Orthorhombic Ti3W3Si4 from first principles

This crystal was derived from Ti3Ta3Si4 (Amm2; itself a constructed crystal) by replacing Ta by W.

Method
The geometry is from r2SCAN (our DFT code, 500 eV cutoff) under symmetry constraints. Values from PBEsol (our DFT code) follow a separate relaxation.

Computing times, on virtual CPUs of a shared AMD EPYC server
Method | k-points | One run
r2SCAN (our DFT code) | 10×5×5 | 85 s on 1 CPU
PBEsol (our DFT code) | 10×5×5 | 64 s on 1 CPU
SCAN (VASP) | 10×5×5 | not given
HSE06 (our DFT code) | 10×5×5 | 98 s on 6 CPUs
HISS (our DFT code) | 10×5×5 | 1.8 min on 6 CPUs
One run is the wall time to compute the 10-atom cell from scratch, at fixed geometry with those k-points, plus any analysis of its bands, orbitals and charges, which differs between methods.

The resistivity is only the part that phonons cause in a perfect, ordered crystal, by the Boltzmann equation with harmonic phonons and no thermal expansion. In tests, half of 74 compounds measured 1.1 to 2 times r2SCAN's value, or 1.2 to 2.1 times PBEsol's, in part from their defects. A quarter measured more, carbides often several times as much, and a few about a third less than was computed. Spin-orbit coupling is left out, and can matter with W: in tests with Ta, W, Re, Ir and Pt, leaving it out put the resistivity 4 to 36% low. With a mean free path under about 3 nm a real metal's resistivity begins to saturate. That is left out, and may be why PBEsol puts titanium's and vanadium's about 25% high. The mean over directions is the inverse of the mean conductivity, and is near a polycrystal's value.

Structure
Orthorhombic, Amm2 (No. 38), with a = 3.434 Å, b = 9.225 Å, c = 9.173 Å
Si 2b (1/2, 0, 0.804), 2b (1/2, 0, 0.545), 4e (1/2, 0.130, 0.171)
Ti 2a (0, 0, 0.005), 4d (0, 0.328, 0.174)
W 2a (0, 0, 0.341), 4e (1/2, 0.249, 0.422)

Properties
Method | Formation energy (eV/atom) | Volume per atom (Å³) | Resistivity from phonons at 300 K (mean over directions), in μΩ cm | Bulk modulus (GPa)
r2SCAN | −0.536 | 14.53 | n/a | n/a
PBEsol | −0.581 | 14.33 | 63.9 | 211

It has no band gap in r2SCAN, and the states at the Fermi level are mainly W d and Ti d. It has none in HSE06 or HISS either.

Stability
At 0 K, r2SCAN finds an imaginary vibration in a supercell of 160 atoms, which may only come from too few k-points, though PBEsol finds no imaginary vibration in a supercell of 160 atoms.